Relaxed crystal structures

Mo9O26 (P2/c), relaxed in HSE06:
{"group": "P2/c", "cell": {"a": 14.48, "b": 4.152, "c": 16.825, "beta": 95.29}, "sites": [["Mo", "2e", 0, 0.0854, 0.25], ["Mo", "4g", 0.1107, 0.0871, 0.9555], ["Mo", "4g", 0.2208, 0.0917, 0.661], ["Mo", "4g", 0.3343, 0.0925, 0.3665], ["Mo", "4g", 0.4528, 0.0983, 0.5818], ["O", "2a", 0, 0, 0], ["O", "2e", 0, 0.4878, 0.25], ["O", "4g", 0.0596, -0.0032, 0.3535], ["O", "4g", 0.1145, 0.0117, 0.7058], ["O", "4g", 0.1138, 0.49, 0.9574], ["O", "4g", 0.1729, 0.0105, 0.5605], ["O", "4g", 0.2268, 0.5046, 0.1634], ["O", "4g", 0.2341, 0.004, 0.4175], ["O", "4g", 0.2879, 0.0153, 0.2666], ["O", "4g", 0.3384, 0.5029, 0.87], ["O", "4g", 0.3473, 0.0114, 0.6226], ["O", "4g", 0.4208, 0.0032, 0.4705], ["O", "4g", 0.4532, 0.4966, 0.0784], ["O", "4g", 0.4601, 0.0133, 0.8361]]}

Y3MoO6 (R-3), relaxed in HSE06:
{"group": "R-3", "cell": {"a": 9.448, "c": 10.893}, "sites": [["Y", "18f", 0.0416, 0.2666, 0.2047], ["Mo", "3a", 0, 0, 0], ["Mo", "3b", 0, 0, 0.5], ["O", "18f", 0.0273, 0.2114, 0.404], ["O", "18f", 0.0279, 0.186, 0.878]]}

Y2MoO5 (Pnma), relaxed in HSE06:
{"group": "Pnma", "cell": {"a": 9.52, "b": 6.479, "c": 5.814}, "sites": [["Y", "8d", 0.1739, 0.0007, 0.0287], ["Mo", "4c", 0.4991, 0.25, 0.9426], ["O", "4c", 0.0036, 0.25, 0.929], ["O", "4c", 0.1824, 0.25, 0.3399], ["O", "4c", 0.292, 0.25, 0.8193], ["O", "8d", 0.0893, 0.5306, 0.655]]}
